Relaxed structures: Pm-3m KMnF3(110) on P-43m Cu3TaSe4(110)

1 cell of KMnF3(110) on 1 of Cu3TaSe4(110), with [1-10] along [001]; the film is strained by −4.3% and −4.3% in the plane and +3.6% along its normal. The learned potential PET-MAD placed the film on the substrate, for up to three pairs of terminations. DFT then relaxed up to 6 Å on each side of the interface, with the rest of the substrate held and the rest of the film rigid, and the same atoms of each slab alone.

The interface (15 Cu, 42 F, 14 K, 14 Mn, 20 Se and 5 Ta atoms), relaxed in r2SCAN+rVV10:
110
Lattice="5.6194 0 0 0 7.947 0 0 0 56" pbc="T T F"
Se 4.286 4.203 7.424
Cu 3.056 6.09 7.92
Se 1.407 2.013 9.373
Cu 0.009 3.996 9.441
Ta 2.814 3.965 9.389
Se 1.389 6.023 9.536
Se 4.221 0.001 11.413
Cu 2.747 1.962 11.393
Se 4.204 3.929 11.404
Cu 2.856 5.931 11.462
Cu 0 0 13.408
Ta 2.81 0 13.408
Se 1.397 1.998 13.408
Se 1.397 5.949 13.408
Se 4.222 0 15.406
Cu 2.81 1.987 15.395
Se 4.222 3.973 15.384
Cu 2.81 5.96 15.395
Se 1.397 1.976 17.382
Cu 0 3.973 17.382
Ta 2.81 3.973 17.382
Se 1.397 5.971 17.382
Se 4.222 0 19.358
Cu 2.81 1.987 19.368
Se 4.222 3.973 19.379
Cu 2.81 5.96 19.368
Cu 0 0 21.355
Ta 2.81 0 21.355
Se 1.397 1.998 21.355
Se 1.397 5.949 21.355
Se 4.21 3.906 23.299
Cu 2.882 5.914 23.26
Se 4.224 7.945 23.349
Cu 2.754 1.957 23.392
Se 1.347 5.994 25.106
Cu 0.043 3.972 25.209
Ta 2.84 4.045 25.334
Se 1.48 2.041 25.451
Cu 2.57 6.024 27.096
Se 4.353 4.475 27.232
F 1.835 7.352 28.332
F 1.549 3.981 28.58
K 0.493 1.749 28.957
F 3.36 1.71 29.2
Mn 3.236 3.741 29.603
Mn 3.272 7.741 29.728
K 0.476 5.744 29.893
F 3.439 5.772 30.137
F 4.949 0.054 30.859
F 4.854 3.492 30.886
F 2.058 7.88 31.337
F 2.086 3.648 31.351
F 0.337 5.747 32.545
Mn 0.432 3.718 32.596
Mn 0.429 7.772 32.633
K 3.272 1.8 32.805
K 3.207 5.715 32.807
F 0.393 1.773 32.959
F 1.823 3.759 34.184
F 4.633 3.759 34.184
F 1.823 7.732 34.184
F 4.633 7.732 34.184
K 0.418 1.772 35.705
F 3.228 1.772 35.705
Mn 3.228 3.759 35.705
K 0.418 5.745 35.705
F 3.228 5.745 35.705
Mn 3.228 7.732 35.705
F 1.823 3.759 37.226
F 4.633 3.759 37.226
F 1.823 7.732 37.226
F 4.633 7.732 37.226
F 0.418 1.772 38.746
K 3.228 1.772 38.746
Mn 0.418 3.759 38.746
F 0.418 5.745 38.746
K 3.228 5.745 38.746
Mn 0.418 7.732 38.746
F 1.823 3.759 40.267
F 4.633 3.759 40.267
F 1.823 7.732 40.267
F 4.633 7.732 40.267
K 0.418 1.772 41.787
F 3.228 1.772 41.787
Mn 3.228 3.759 41.787
K 0.418 5.745 41.787
F 3.228 5.745 41.787
Mn 3.228 7.732 41.787
F 1.823 3.759 43.308
F 4.633 3.759 43.308
F 1.823 7.732 43.308
F 4.633 7.732 43.308
F 0.397 1.774 44.746
K 3.26 1.773 44.718
F 0.396 5.747 44.745
K 3.259 5.746 44.715
Mn 0.417 3.761 44.756
Mn 0.417 7.734 44.756
F 1.956 3.76 46.035
F 1.955 7.732 46.036
F 4.748 3.759 46.339
F 4.748 7.732 46.339
Mn 3.199 3.761 47.596
Mn 3.199 7.734 47.597
K 0.583 1.772 47.704
F 3.53 1.774 47.689
K 0.584 5.749 47.703
F 3.531 5.747 47.691
F 1.777 3.759 48.812
F 1.779 7.734 48.814

The strained slab of Pm-3m KMnF3(110) alone (42 F, 14 K and 14 Mn atoms), relaxed in r2SCAN+rVV10:
70
Lattice="5.6194 0 0 0 7.947 0 0 0 33.6" pbc="T T F"
F 1.568 3.773 6.599
F 1.568 7.742 6.599
F 3.551 1.784 7.571
F 3.55 5.758 7.584
K 0.541 1.784 7.747
Mn 3.199 3.771 7.663
Mn 3.199 7.745 7.662
K 0.541 5.758 7.754
F 4.779 3.768 9.038
F 4.779 7.748 9.038
F 2.055 3.77 9.389
F 2.054 7.747 9.389
F 0.399 1.785 10.737
Mn 0.428 3.771 10.691
F 0.398 5.758 10.73
Mn 0.427 7.745 10.691
K 3.263 1.785 10.785
K 3.264 5.759 10.782
F 1.818 3.772 12.235
F 4.628 3.772 12.235
F 1.818 7.745 12.235
F 4.628 7.745 12.235
K 0.413 1.785 13.756
F 3.223 1.785 13.756
Mn 3.223 3.772 13.756
K 0.413 5.758 13.756
F 3.223 5.758 13.756
Mn 3.223 7.745 13.756
F 1.818 3.772 15.277
F 4.628 3.772 15.277
F 1.818 7.745 15.277
F 4.628 7.745 15.277
F 0.413 1.785 16.797
K 3.223 1.785 16.797
Mn 0.413 3.772 16.797
F 0.413 5.758 16.797
K 3.223 5.758 16.797
Mn 0.413 7.745 16.797
F 1.818 3.772 18.318
F 4.628 3.772 18.318
F 1.818 7.745 18.318
F 4.628 7.745 18.318
K 0.413 1.785 19.838
F 3.223 1.785 19.838
Mn 3.223 3.772 19.838
K 0.413 5.758 19.838
F 3.223 5.758 19.838
Mn 3.223 7.745 19.838
F 1.818 3.772 21.359
F 4.628 3.772 21.359
F 1.818 7.745 21.359
F 4.628 7.745 21.359
F 0.392 1.787 22.797
K 3.256 1.786 22.768
Mn 0.412 3.774 22.807
F 0.391 5.76 22.796
K 3.255 5.759 22.765
Mn 0.412 7.747 22.807
F 1.952 3.773 24.085
F 1.95 7.745 24.087
F 4.744 3.771 24.39
F 4.744 7.745 24.39
Mn 3.194 3.774 25.647
Mn 3.195 7.747 25.648
F 3.525 1.787 25.74
F 3.527 5.76 25.742
K 0.578 1.785 25.755
K 0.58 5.762 25.754
F 1.773 3.772 26.863
F 1.774 7.747 26.865
